Relaxed structures from a DFT study of a vacancy of As next to interstitial H in AlAs (F-43m)

They can include metastable forms and reference structures, such as a clean host or a free molecule. Learned potentials proposed many of the starting structures, and made any amorphous part.

A periodic cell (Al128As127H, charge -1, net moment 1 μB), relaxed in r2SCAN:
256
Lattice="-11.3574 11.3574 11.3574 11.3574 -11.3574 11.3574 11.3574 11.3574 -11.3574" pbc="T T T"
Al 8.522 11.358 -8.519
As 7.107 7.086 -7.088
As 9.936 9.933 -7.095
As 7.108 12.781 -7.098
Al 5.686 5.669 -5.662
Al 11.353 5.671 -5.664
Al 8.523 8.508 -5.666
Al 14.178 8.513 -5.675
Al 5.692 11.357 -5.672
Al 11.35 11.36 -5.676
As 4.259 7.099 -4.258
As 12.766 9.94 -4.255
As 7.101 4.248 -4.235
As 12.779 4.258 -4.247
As 9.932 7.084 -4.239
As 7.106 9.934 -4.249
Al 5.663 14.196 -2.861
Al 5.739 2.824 -2.757
Al 11.363 2.853 -2.799
Al 8.533 5.642 -2.8
Al 2.843 5.677 -2.838
Al 14.205 5.685 -2.841
Al 5.684 8.509 -2.832
Al 11.354 8.517 -2.835
Al 8.52 11.355 -2.829
As 12.805 1.438 -1.404
As 9.914 4.208 -1.359
As 4.255 4.254 -1.412
As 15.665 4.283 -1.445
As 7.097 7.084 -1.41
As 12.784 7.108 -1.427
As 4.251 9.941 -1.434
As 9.935 9.933 -1.408
As 7.088 12.781 -1.427
As 4.254 15.62 -1.434
As 7.192 1.457 -1.281
Al 5.673 0.004 -0.005
Al 17.044 0.006 0.005
Al 2.83 2.838 0.004
Al 14.241 2.871 -0.038
Al 5.683 5.657 0.012
Al 11.37 5.66 -0.027
Al 2.838 8.521 -0.004
Al 8.52 8.5 0.011
Al 5.673 11.355 -0.006
Al 11.356 11.353 0.011
Al 2.838 14.195 -0.011
Al 8.512 14.199 -0.001
Al 2.825 19.87 -0.013
Al 8.71 2.728 0.335
Al 11.417 0.347 0.35
As 12.814 -1.41 1.426
As -1.417 1.425 1.415
As 4.243 1.418 1.423
As 15.623 1.421 1.414
As 7.083 4.238 1.444
As 12.792 4.24 1.369
As 1.41 4.27 1.417
As -1.419 7.111 1.421
As 4.255 7.097 1.418
As 9.937 7.07 1.416
As 15.618 7.091 1.422
As 1.418 9.942 1.419
As 7.093 9.934 1.417
As 4.255 12.776 1.417
As 1.405 15.6 1.414
As 4.221 18.429 1.41
As 1.408 21.289 1.414
H 8.698 1.214 1.629
Al 11.233 2.501 2.238
Al 11.358 -2.799 2.819
Al 2.823 0 2.836
Al 8.316 0.04 2.769
Al 17.04 2.836 2.83
Al -0.007 2.856 2.846
Al 8.525 5.627 2.848
Al 14.183 5.645 2.817
Al -2.836 5.693 2.85
Al 2.823 5.694 2.845
Al -0.006 8.533 2.847
Al 5.679 8.509 2.842
Al 11.352 8.496 2.825
Al -2.844 11.358 2.847
Al 2.839 11.357 2.844
Al 8.516 11.352 2.836
Al -0.006 14.185 2.846
Al 5.675 14.197 2.837
Al -2.834 17.025 2.845
Al 2.816 17.016 2.84
Al -0.007 19.868 2.839
Al 14.213 -0.009 2.863
Al 5.643 2.851 2.858
As 9.987 4.06 4.045
As 12.705 1.455 4.118
As 12.77 -4.237 4.249
As 9.891 -1.329 4.154
As 15.617 4.253 4.248
As 12.767 7.066 4.239
As 9.94 9.929 4.249
As 4.228 -1.428 4.263
As 15.648 -1.425 4.268
As 1.407 1.426 4.26
As 7.014 1.421 4.304
As -1.415 4.287 4.283
As 4.228 4.275 4.271
As -4.252 7.112 4.278
As 1.409 7.116 4.272
As 7.107 7.085 4.251
As -1.423 9.948 4.275
As 4.257 9.934 4.266
As -4.261 12.776 4.272
As 1.419 12.774 4.269
As 7.099 12.777 4.255
As -1.421 15.604 4.271
As 4.255 15.614 4.26
As 1.406 18.445 4.262
Al 8.517 -2.788 5.618
Al 11.358 0.038 5.595
Al 8.535 2.839 5.611
Al 14.145 2.811 5.597
Al 11.325 5.552 5.55
Al 5.68 -5.678 5.676
Al 11.362 -5.665 5.667
Al 14.203 -2.832 5.673
Al 5.63 -0.009 5.704
Al -2.838 2.848 5.683
Al 2.817 2.85 5.688
Al -0.01 5.723 5.721
Al 5.676 5.683 5.676
Al 17.031 5.675 5.672
Al -2.838 8.538 5.714
Al 2.828 8.529 5.699
Al 8.522 8.501 5.668
Al 14.185 8.495 5.665
Al -5.668 11.356 5.71
Al -0.005 11.369 5.705
Al 5.682 11.356 5.679
Al 11.358 11.351 5.668
Al -2.835 14.186 5.705
Al 2.84 14.196 5.69
As 9.953 7.031 7.025
As 12.777 -7.091 7.094
As 4.26 -4.254 7.092
As 9.932 -4.222 7.057
As 7.094 -1.416 7.088
As 12.76 -1.397 7.053
As -1.423 1.423 7.105
As 4.227 1.426 7.115
As 9.935 1.419 7.063
As 15.596 1.428 7.06
As 7.109 4.247 7.066
As 12.768 4.238 7.056
As -4.257 4.27 7.101
As 1.406 4.273 7.114
As 4.258 7.103 7.102
As 7.108 9.93 7.091
As 12.773 9.927 7.084
As 1.413 9.952 7.128
As -7.067 12.786 7.142
As -1.416 12.781 7.134
As 4.269 12.777 7.103
As -1.407 7.166 7.17
As -4.234 9.966 7.151
Al 8.525 -5.654 8.493
Al 5.682 -2.836 8.512
Al 11.36 -2.82 8.49
Al 2.823 0 8.532
Al 8.522 0.01 8.495
Al 14.19 0.002 8.488
Al -0.008 2.845 8.529
Al 5.683 2.844 8.502
Al 11.353 2.83 8.488
Al -2.842 5.699 8.527
Al 2.832 5.695 8.527
Al 8.521 5.667 8.489
Al 14.183 5.664 8.487
Al -5.679 8.525 8.521
Al 5.685 8.52 8.518
Al 11.349 8.476 8.472
Al 2.842 11.369 8.538
Al 8.524 11.352 8.511
Al 5.703 14.2 8.505
Al -0.015 8.629 8.64
Al -2.812 11.381 8.616
As 9.938 -7.081 9.922
As 7.112 -4.245 9.931
As 12.773 -4.247 9.923
As 4.261 -1.418 9.936
As 9.941 -1.409 9.924
As 7.099 1.421 9.926
As 12.777 1.42 9.922
As 9.937 4.25 9.92
As -1.425 4.269 9.946
As 4.262 4.263 9.932
As -4.247 7.124 9.949
As 7.108 7.088 9.924
As 12.77 7.084 9.918
As -7.111 9.941 9.933
As 4.273 9.94 9.94
As 9.944 9.913 9.912
As 7.112 12.776 9.934
As 1.41 1.423 9.951
As 1.419 7.117 9.954
As -1.349 10.123 10.145
Al 11.355 -5.664 11.349
Al 11.36 0.004 11.349
Al 8.521 2.836 11.349
Al -5.68 5.687 11.348
Al 11.352 5.668 11.346
Al 8.522 8.51 11.348
Al 11.351 11.349 11.343
Al 8.524 -8.506 11.35
Al 5.699 -5.665 11.355
Al 2.845 -2.842 11.358
Al 8.526 -2.825 11.352
Al 5.682 0.003 11.353
Al 2.845 2.843 11.358
Al 0 5.69 11.366
Al 5.688 5.676 11.355
Al 2.851 8.528 11.367
Al -2.82 8.567 11.366
As 7.111 -7.089 12.781
As 1.425 -1.424 12.784
As 7.097 -1.418 12.778
As -1.421 1.423 12.782
As 4.262 1.42 12.779
As 9.934 1.413 12.776
As -4.265 4.263 12.773
As 1.426 4.264 12.778
As 7.103 4.252 12.777
As -1.42 7.112 12.778
As 4.275 7.096 12.778
As 9.937 7.087 12.773
As -4.354 9.868 12.769
As 7.111 9.933 12.773
Al 5.678 -2.842 14.202
Al 2.847 -0.004 14.205
Al 0.011 2.841 14.199
Al 5.681 2.839 14.204
Al -2.839 5.687 14.187
Al 2.841 5.69 14.199
Al -5.735 8.477 14.206
Al 5.696 8.511 14.201
As 4.265 -1.423 15.633
As 1.435 1.423 15.627
As -1.414 4.265 15.607
As 4.261 4.263 15.622
As -4.266 7.098 15.61
Al -2.831 2.841 17.023
Al 2.861 2.838 17.059
As -1.416 1.418 18.447
As -4.244 4.264 18.441
As 4.26 -4.259 18.453
Al 2.832 -0.005 19.867
Al -0.001 2.844 19.868
As 1.412 1.419 21.289

A periodic cell (Al128As127H, charge -1, net moment 1 μB), relaxed in HSE06:
256
Lattice="-11.3649 11.3649 11.3649 11.3649 -11.3649 11.3649 11.3649 11.3649 -11.3649" pbc="T T T"
As 9.943 9.95 -7.107
Al 5.684 5.679 -5.68
Al 8.52 8.53 -5.69
Al 14.198 8.524 -5.678
As 7.101 4.26 -4.257
As 4.263 7.101 -4.26
As 9.944 7.114 -4.274
As 7.1 9.944 -4.261
Al 8.525 5.693 -2.85
Al 5.696 2.832 -2.822
Al 11.402 2.858 -2.834
Al 2.85 5.679 -2.834
Al 14.213 5.684 -2.848
Al 5.685 8.518 -2.835
Al 11.364 8.53 -2.846
Al 2.844 11.361 -2.841
Al 8.523 11.366 -2.842
Al 5.68 14.206 -2.846
As 9.973 4.302 -1.461
As 1.422 1.418 -1.421
As 7.122 1.426 -1.4
As 4.27 4.256 -1.413
As 15.646 4.273 -1.432
As 1.427 7.098 -1.414
As 7.107 7.098 -1.416
As 12.799 7.121 -1.435
As 4.265 9.94 -1.416
As 9.942 9.946 -1.419
As 1.42 12.783 -1.422
As 7.102 12.787 -1.42
As 4.258 15.626 -1.426
As 12.677 1.436 -1.312
Al 17.022 0.01 0.011
Al 8.831 2.648 -0.036
Al 2.844 2.839 0.004
Al 19.883 2.831 0.007
Al 14.198 2.858 -0.037
Al 5.762 5.605 0.011
Al 0.003 5.681 0.007
Al 11.385 5.695 -0.021
Al 2.869 8.497 0.009
Al 8.528 8.518 0.006
Al 0.007 11.36 0.004
Al 5.685 11.362 0.003
Al 2.841 14.203 -0.001
Al 2.836 19.886 -0.007
Al 10.908 0.666 0.455
As 12.594 -1.221 1.404
As -1.418 1.42 1.426
As 4.264 1.417 1.42
As 15.599 1.428 1.424
As 7.251 4.126 1.353
As 1.425 4.264 1.429
As 12.825 4.302 1.392
As 18.467 4.259 1.427
As -1.418 7.104 1.427
As 4.308 7.057 1.414
As 9.949 7.093 1.416
As 1.435 9.929 1.42
As 7.101 9.94 1.426
As 4.26 12.782 1.423
As 1.404 15.613 1.417
As 4.228 18.434 1.413
H 9.599 0.236 1.766
Al 11.4 2.649 2.534
Al 11.381 -2.804 2.835
Al 17.033 -2.839 2.837
Al 2.84 0.003 2.84
Al 14.165 -0.015 2.842
Al 19.881 0 2.838
Al 5.745 2.819 2.8
Al 17.032 2.834 2.835
Al 8.549 5.616 2.815
Al -2.842 5.683 2.847
Al 2.862 5.676 2.849
Al 14.215 5.693 2.84
Al 5.69 8.504 2.848
Al 11.359 8.518 2.837
Al -2.839 11.365 2.848
Al 2.842 11.358 2.849
Al 8.517 11.364 2.847
Al -0.007 14.196 2.847
Al 5.685 14.205 2.84
Al 2.82 17.026 2.843
Al -0.004 19.891 2.837
Al 8.496 -0.253 2.869
Al -0.002 2.853 2.852
Al 0.007 8.523 2.85
As 10.011 4.126 4.115
As 7.167 1.368 4.197
As 12.764 1.426 4.243
As 4.303 4.24 4.238
As 7.126 7.067 4.239
As 12.785 -4.256 4.256
As 18.461 -4.26 4.258
As 4.25 -1.424 4.267
As 15.623 -1.417 4.257
As 1.423 1.429 4.265
As 18.465 1.424 4.261
As -1.414 4.284 4.284
As 15.622 4.26 4.263
As -4.258 7.105 4.268
As 1.432 7.105 4.272
As 12.78 7.098 4.257
As -1.416 9.946 4.269
As 4.259 9.932 4.272
As 9.938 9.94 4.263
As -4.261 12.789 4.264
As 1.416 12.777 4.267
As 7.091 12.78 4.274
As -1.427 15.624 4.262
As 4.259 15.617 4.26
As 1.416 18.47 4.257
As 9.95 -1.509 4.357
Al 8.565 2.819 5.619
Al 11.354 5.605 5.602
Al 8.508 -2.894 5.739
Al 14.21 -2.843 5.678
Al -0.002 0.008 5.68
Al 5.71 -0.007 5.654
Al 11.37 0.001 5.68
Al 17.042 -0.001 5.679
Al -2.843 2.846 5.682
Al 14.186 2.832 5.669
Al 2.857 2.853 5.674
Al -0.002 5.722 5.72
Al 5.689 5.679 5.675
Al 17.044 5.679 5.681
Al -2.838 8.526 5.696
Al 2.823 8.54 5.715
Al 8.516 8.504 5.675
Al 14.2 8.518 5.68
Al -5.68 11.364 5.687
Al -0.012 11.375 5.707
Al 5.659 11.364 5.705
Al 11.361 11.362 5.68
Al -2.835 14.199 5.697
Al 2.843 14.199 5.685
Al -0.003 17.05 5.677
Al 5.677 17.034 5.687
As 12.79 -7.104 7.106
As 4.265 -4.258 7.1
As 9.951 -4.296 7.137
As 1.418 -1.412 7.102
As 7.098 -1.424 7.115
As 12.79 -1.424 7.104
As -1.421 1.427 7.105
As 4.282 1.42 7.082
As 9.945 1.417 7.101
As 15.622 1.421 7.098
As 7.126 4.24 7.062
As -4.259 4.267 7.105
As 1.431 4.277 7.107
As 12.777 4.256 7.094
As 4.261 7.104 7.104
As 9.95 7.057 7.056
As 15.624 7.101 7.101
As -4.258 9.948 7.106
As 7.093 9.932 7.105
As 12.781 9.94 7.1
As 1.398 9.964 7.145
As -7.099 12.786 7.107
As -1.424 12.793 7.131
As 4.226 12.775 7.139
As 9.941 12.782 7.104
As 1.432 15.638 7.083
As 7.105 15.617 7.106
As -1.407 7.165 7.164
Al 8.522 -5.704 8.544
Al 5.678 -2.841 8.531
Al 11.371 -2.844 8.529
Al 2.852 0.006 8.512
Al 8.524 0.003 8.525
Al 11.36 2.839 8.52
Al 0.005 2.852 8.522
Al 5.69 2.853 8.507
Al -2.838 5.696 8.524
Al 2.822 5.721 8.543
Al 8.515 5.676 8.503
Al 14.198 5.679 8.514
Al -5.679 8.522 8.519
Al 5.65 8.54 8.542
Al 11.356 8.497 8.495
Al 8.516 11.358 8.522
Al 5.68 14.199 8.521
Al -2.842 11.35 8.564
Al 2.757 11.411 8.607
Al -0.054 8.652 8.651
As 7.108 -4.26 9.948
As 4.263 -1.412 9.947
As 9.947 -1.42 9.945
As 1.427 1.424 9.938
As 7.1 1.429 9.942
As -1.416 4.271 9.945
As 4.258 4.277 9.934
As 9.936 4.264 9.939
As -4.257 7.109 9.945
As 7.092 7.105 9.932
As 12.778 7.098 9.937
As -7.104 9.941 9.94
As 9.945 9.929 9.929
As 7.098 12.777 9.948
As 9.947 -7.117 9.96
As 1.396 7.152 9.969
As 4.219 9.964 9.966
As -1.404 10.144 10.135
Al -2.835 8.561 11.349
Al 5.687 -5.68 11.367
Al 2.845 -2.835 11.366
Al 8.528 -2.839 11.368
Al 0.002 0.003 11.362
Al 5.684 0.008 11.366
Al -2.838 2.846 11.361
Al 2.842 2.852 11.36
Al 8.513 2.853 11.367
Al -5.68 5.683 11.359
Al -0.011 5.708 11.375
Al 5.644 5.722 11.367
Al 11.357 5.681 11.362
Al 8.514 8.523 11.358
Al 2.713 8.652 11.418
Al -5.68 11.366 11.36
Al 11.361 11.36 11.358
As 4.273 -4.251 12.786
As 1.419 -1.419 12.787
As 7.107 -1.415 12.786
As -1.423 1.421 12.787
As 4.26 1.427 12.785
As 9.938 1.42 12.783
As -4.26 4.263 12.785
As 1.419 4.271 12.781
As 7.08 4.284 12.779
As -1.429 7.128 12.793
As 9.938 7.104 12.783
As 4.2 7.165 12.771
As -9.946 9.945 12.782
As -4.357 9.856 12.78
As 7.095 9.946 12.781
Al 5.689 -2.835 14.209
Al 2.841 0.001 14.207
Al 0.003 2.846 14.202
Al 5.683 2.846 14.208
Al -2.838 5.692 14.202
Al 2.841 5.696 14.203
Al 8.517 5.683 14.207
Al -5.739 8.471 14.221
As 4.26 -1.421 15.629
As 1.42 1.422 15.627
As -1.42 4.263 15.625
As 4.259 4.267 15.623
As -4.273 7.087 15.637
Al -2.84 2.84 17.045
Al 2.846 2.841 17.049
Al 0.006 5.683 17.045
Al 2.841 -0.004 19.885
Al 0.001 2.838 19.889

A periodic cell (Al128As127H, charge -1, net moment 1 μB), relaxed in HSE06:
256
Lattice="-11.3649 11.3649 11.3649 11.3649 -11.3649 11.3649 11.3649 11.3649 -11.3649" pbc="T T T"
Al 8.527 11.367 -8.525
As 9.942 9.942 -7.099
As 7.115 12.79 -7.098
Al 5.687 5.675 -5.673
Al 8.528 8.513 -5.673
Al 14.186 8.519 -5.676
Al 5.698 11.361 -5.676
Al 11.358 11.367 -5.675
As 12.793 4.269 -4.271
As 4.262 7.102 -4.262
As 12.772 9.942 -4.251
As 4.276 12.785 -4.261
As 7.102 4.253 -4.247
As 9.939 7.086 -4.249
As 7.111 9.935 -4.25
Al 5.688 2.829 -2.817
Al 11.379 2.868 -2.824
Al 8.537 5.649 -2.809
Al 2.846 5.681 -2.839
Al 14.215 5.684 -2.846
Al 5.689 8.508 -2.831
Al 11.36 8.511 -2.833
Al 8.528 11.36 -2.83
Al 5.691 14.209 -2.838
As 7.091 1.399 -1.395
As 12.797 1.471 -1.399
As 9.925 4.209 -1.378
As 4.258 4.254 -1.414
As 15.675 4.287 -1.443
As 7.105 7.079 -1.409
As 12.788 7.094 -1.42
As 4.263 9.939 -1.424
As 9.942 9.933 -1.408
As 1.427 12.785 -1.425
As 7.107 12.786 -1.413
As 4.265 15.633 -1.425
Al 17.05 0.01 0.004
Al 2.832 2.837 0.003
Al 14.249 2.88 -0.032
Al 5.745 5.598 0.017
Al 11.373 5.646 -0.014
Al 2.864 8.501 0.002
Al 8.527 8.498 0.011
Al 14.207 8.514 0.002
Al 0.011 11.363 0
Al 5.685 11.358 0.001
Al 11.358 11.359 0.012
Al 2.847 14.206 -0.003
Al 2.82 19.88 -0.01
Al 8.729 2.524 0.096
Al 11.239 0.611 0.348
As 12.708 -1.276 1.384
As -1.417 1.426 1.416
As 4.246 1.417 1.424
As 15.631 1.426 1.42
As 7.202 4.119 1.382
As 12.814 4.249 1.402
As 1.414 4.268 1.422
As -1.417 7.112 1.423
As 4.295 7.059 1.413
As 9.948 7.067 1.418
As 1.436 9.933 1.418
As 7.101 9.931 1.423
As 12.785 9.935 1.425
As 4.265 12.783 1.421
As 9.94 12.787 1.428
As 1.41 15.613 1.417
As 4.228 18.449 1.414
As 1.409 21.308 1.415
H 8.752 1.179 1.65
Al 11.426 2.491 2.484
Al 11.366 -2.758 2.805
Al 2.825 0.003 2.843
Al 14.218 -0.024 2.85
Al 8.325 0.058 2.808
Al 5.68 2.843 2.837
Al 17.054 2.836 2.836
Al 8.552 5.583 2.818
Al -2.836 5.69 2.848
Al 2.835 5.69 2.847
Al 14.21 5.664 2.831
Al 0.001 8.535 2.849
Al 5.693 8.492 2.844
Al 11.36 8.498 2.831
Al -2.844 11.368 2.848
Al 2.849 11.357 2.846
Al 8.519 11.357 2.842
Al -0.002 14.194 2.847
Al 5.686 14.21 2.838
Al -2.84 17.038 2.844
Al 2.823 17.032 2.842
Al -0.007 19.887 2.839
Al -0.007 2.856 2.851
As 10.017 4.049 4.07
As 12.769 -4.217 4.24
As 9.899 -1.323 4.178
As 12.817 1.415 4.249
As 7.129 7.05 4.234
As 12.779 7.073 4.249
As 7.098 -4.253 4.26
As 4.23 -1.426 4.272
As 15.656 -1.429 4.267
As 1.409 1.427 4.269
As 7.009 1.424 4.332
As -1.413 4.29 4.289
As 4.252 4.266 4.258
As 15.64 4.26 4.261
As -4.252 7.111 4.271
As 1.417 7.117 4.274
As 4.268 9.928 4.266
As 9.941 9.929 4.252
As -1.419 9.955 4.272
As -4.267 12.789 4.267
As 1.425 12.778 4.267
As 7.101 12.784 4.262
As -1.424 15.615 4.267
As 4.264 15.627 4.26
As -4.255 18.458 4.266
As 1.409 18.464 4.26
Al 8.522 -2.785 5.635
Al 11.365 0.019 5.642
Al 8.544 2.83 5.631
Al 11.348 5.556 5.568
Al 5.686 -5.678 5.681
Al 11.367 -5.655 5.665
Al 14.212 -2.835 5.676
Al 5.625 -0.011 5.725
Al 14.216 2.832 5.672
Al -2.837 2.852 5.692
Al 2.828 2.855 5.688
Al -5.677 5.683 5.682
Al -0.008 5.731 5.728
Al 5.683 5.679 5.676
Al -2.837 8.535 5.702
Al 2.829 8.537 5.708
Al 8.525 8.488 5.663
Al 14.195 8.503 5.673
Al -5.681 11.362 5.693
Al -0.005 11.379 5.706
Al 5.682 11.359 5.686
Al 11.359 11.357 5.669
Al -2.839 14.195 5.701
Al 2.847 14.205 5.685
Al -0.004 17.044 5.684
As 9.958 7.029 7.034
As 12.782 -7.088 7.092
As 4.263 -4.256 7.099
As 9.939 -4.223 7.07
As 7.096 -1.415 7.105
As 12.779 -1.411 7.081
As -1.422 1.425 7.115
As 4.223 1.43 7.131
As 9.944 1.419 7.089
As 7.117 4.25 7.076
As 12.784 4.246 7.084
As -4.252 4.276 7.114
As 1.414 4.282 7.118
As 4.263 7.106 7.104
As 15.627 7.1 7.1
As 7.11 9.925 7.09
As 12.775 9.932 7.087
As -4.251 9.954 7.119
As 1.41 9.964 7.138
As -7.106 12.787 7.107
As -1.421 12.79 7.133
As 4.263 12.783 7.112
As -1.404 7.18 7.175
Al 8.531 -5.659 8.501
Al 5.683 -2.839 8.525
Al 11.369 -2.83 8.511
Al 2.818 0 8.545
Al 8.523 0.009 8.516
Al 14.208 -0.003 8.512
Al 11.364 2.832 8.512
Al -0.005 2.854 8.535
Al 5.682 2.851 8.515
Al -2.838 5.713 8.536
Al 2.827 5.715 8.539
Al 8.522 5.673 8.503
Al 14.198 5.674 8.508
Al -5.684 8.527 8.521
Al 5.677 8.53 8.528
Al 11.354 8.48 8.478
Al 8.527 11.354 8.51
Al 5.702 14.208 8.511
Al -2.832 11.358 8.579
Al 2.826 11.387 8.559
Al -0.034 8.659 8.658
As 9.945 -7.088 9.929
As 12.786 -4.257 9.939
As 7.119 -4.248 9.941
As 4.258 -1.421 9.948
As 9.95 -1.411 9.939
As 7.097 1.425 9.941
As 4.257 4.276 9.941
As 9.939 4.254 9.935
As 7.105 7.1 9.934
As 12.772 7.088 9.931
As -7.132 9.933 9.93
As 9.949 9.92 9.917
As 7.115 12.781 9.937
As 1.406 1.427 9.962
As -1.421 4.28 9.954
As -4.249 7.137 9.958
As 1.411 7.147 9.966
As 4.262 9.955 9.952
As -1.37 10.169 10.154
Al 11.357 11.358 11.349
Al 8.529 -8.517 11.354
Al 5.706 -5.67 11.364
Al 11.364 -5.675 11.362
Al 8.533 -2.829 11.364
Al 5.679 0.003 11.365
Al -2.838 2.849 11.369
Al 8.518 2.843 11.364
Al 2.84 2.852 11.367
Al -5.678 5.699 11.361
Al -0.005 5.713 11.376
Al 5.666 5.705 11.366
Al 11.357 5.671 11.359
Al 8.525 8.52 11.356
Al -2.825 8.594 11.368
Al 2.787 8.607 11.396
Al -5.715 11.347 11.357
As 7.116 -7.1 12.788
As 4.272 -4.266 12.787
As 7.103 -1.416 12.787
As 4.258 1.424 12.787
As 9.943 1.416 12.783
As -4.261 4.273 12.785
As 1.42 4.278 12.785
As 7.092 4.27 12.782
As -1.424 7.139 12.787
As 4.24 7.143 12.778
As 9.941 7.096 12.782
As -4.35 9.895 12.789
As 7.112 9.944 12.782
Al 5.686 -2.841 14.209
Al 2.841 -0.005 14.208
Al 0.003 2.849 14.203
Al 5.677 2.848 14.21
Al -2.838 5.705 14.197
Al 2.834 5.712 14.205
Al -5.735 8.494 14.218
Al 5.695 8.518 14.207
As 4.26 -1.427 15.632
As 1.42 1.422 15.624
As -1.417 4.276 15.617
As 4.254 4.276 15.624
Al -2.833 2.847 17.034
Al 2.841 2.846 17.046
As -1.42 1.42 18.457
As -4.248 4.268 18.456
Al 2.826 -0.005 19.875
Al -0.002 2.849 19.876
As 1.411 1.423 21.299
